Relaxed crystal structures

Er15Lu48Si (P-6m2), relaxed in PBEsol:
{"group": "P-6m2", "cell": {"a": 13.779, "c": 10.706}, "sites": [["Si", "1a", 0, 0, 0], ["Er", "1b", 0, 0, 0.5], ["Er", "3j", 0.4993, 0.5007, 0], ["Er", "3k", 0.5005, 0.4995, 0.5], ["Er", "6n", 0.8323, 0.1677, 0.2544], ["Er", "2h", "1/3", "2/3", 0.2471], ["Lu", "6l", 0.2503, 0.0044, 0], ["Lu", "3j", 0.2475, 0.7525, 0], ["Lu", "3j", 0.7503, 0.2497, 0], ["Lu", "6m", 0.2462, -0.0024, 0.5], ["Lu", "3k", 0.25, 0.75, 0.5], ["Lu", "3k", 0.7496, 0.2504, 0.5], ["Lu", "6n", 0.0796, 0.9204, 0.2356], ["Lu", "6n", 0.5836, 0.4164, 0.2491], ["Lu", "12o", 0.3307, 0.9167, 0.2494]]}
